Relaxed surfaces of LaAsO4 (I41/amd)

Miller indices refer to the conventional cell with roughly a = 7.4 Å, c = 6.5 Å. A slab's termination, or an adsorbate's site, needn't be the most stable one. Unless it was free, the lattice is the bulk crystal's, which may come from another functional.

A (100) slab (6 As, 6 La and 24 O atoms), relaxed in r2SCAN:
36
Lattice="6.5678 0 0 0 7.4009 0 0 0 25.659" pbc="T T F"
O 2.992 1.85 7.875
O 3.576 5.551 7.875
O 5.26 0.562 9.051
As 4.141 1.85 9.077
O 5.26 3.138 9.051
O 1.307 4.263 9.051
As 2.427 5.551 9.077
O 1.307 6.839 9.051
La 0.932 1.85 9.18
La 5.636 5.551 9.18
O 3.147 1.85 10.476
O 3.421 5.551 10.476
O 0.299 1.85 11.521
O 6.269 5.551 11.521
O 4.724 0.535 12.83
La 2.517 1.85 12.83
As 5.788 1.85 12.83
O 4.724 3.165 12.83
O 1.843 4.236 12.83
As 0.78 5.551 12.83
La 4.051 5.551 12.83
O 1.843 6.866 12.83
O 0.299 1.85 14.138
O 6.269 5.551 14.138
O 3.147 1.85 15.183
O 3.421 5.551 15.183
La 0.932 1.85 16.479
La 5.636 5.551 16.479
O 5.26 0.562 16.608
As 4.141 1.85 16.582
O 5.26 3.138 16.608
O 1.307 4.263 16.608
As 2.427 5.551 16.582
O 1.307 6.839 16.608
O 2.992 1.85 17.784
O 3.576 5.551 17.784

A (310) slab (10 As, 10 La and 40 O atoms), relaxed in r2SCAN:
60
Lattice="6.5678 0 0 -3.2839 11.7018 0 0 0 28.6554" pbc="T T F"
O -0.493 8.496 7.89
O 1.942 9.871 8.569
As 0.734 8.785 9.002
O 0.188 4.858 9.06
La 4.015 8.733 9.153
O 1.761 7.462 9.427
O 4.488 6.467 9.774
O -0.288 1.301 10.194
As -0.944 5.256 10.207
La 2.253 5.272 10.304
O -0.266 9.251 10.331
O 4.514 4.02 10.584
O 1.959 2.928 10.886
As 0.853 1.713 11.333
O 3.516 9.505 11.347
La 4.21 1.76 11.418
O 0.05 5.688 11.535
O 1.977 0.488 11.715
O 1.393 11.187 12.194
O 2.946 6.03 12.521
O -0.14 2.185 12.646
La -0.822 9.946 12.568
As 2.451 9.935 12.595
O 1.38 8.695 13.012
O -1.473 7.68 13.351
O 3.605 2.511 13.643
La 0.736 6.444 13.771
As 4.032 6.431 13.762
O 3.539 10.365 13.812
O 5.102 5.187 14.18
O 1.466 4.175 14.476
O -0.255 10.698 14.843
La -0.736 2.918 14.884
As 2.536 2.93 14.893
O 2.962 6.851 15.012
O 1.473 1.682 15.305
O 5.188 0.666 15.644
O 0.14 7.176 16.009
O 3.622 3.332 16.135
La -2.462 11.117 16.088
As 0.833 11.128 16.06
O 1.891 9.876 16.461
O -1.977 8.874 16.94
O -0.05 3.674 17.12
La 2.358 7.601 17.237
As -0.853 7.649 17.323
O -0.233 11.558 17.309
O 4.608 6.433 17.769
O 2.054 5.341 18.072
O 0.266 0.111 18.324
As 0.944 4.105 18.448
La 4.315 4.09 18.351
O 0.288 8.061 18.462
O 2.08 2.895 18.882
O 4.807 1.9 19.229
La 2.553 0.628 19.502
O -0.188 4.504 19.596
As 5.834 0.576 19.654
O 1.342 11.193 20.086
O 0.493 0.866 20.765
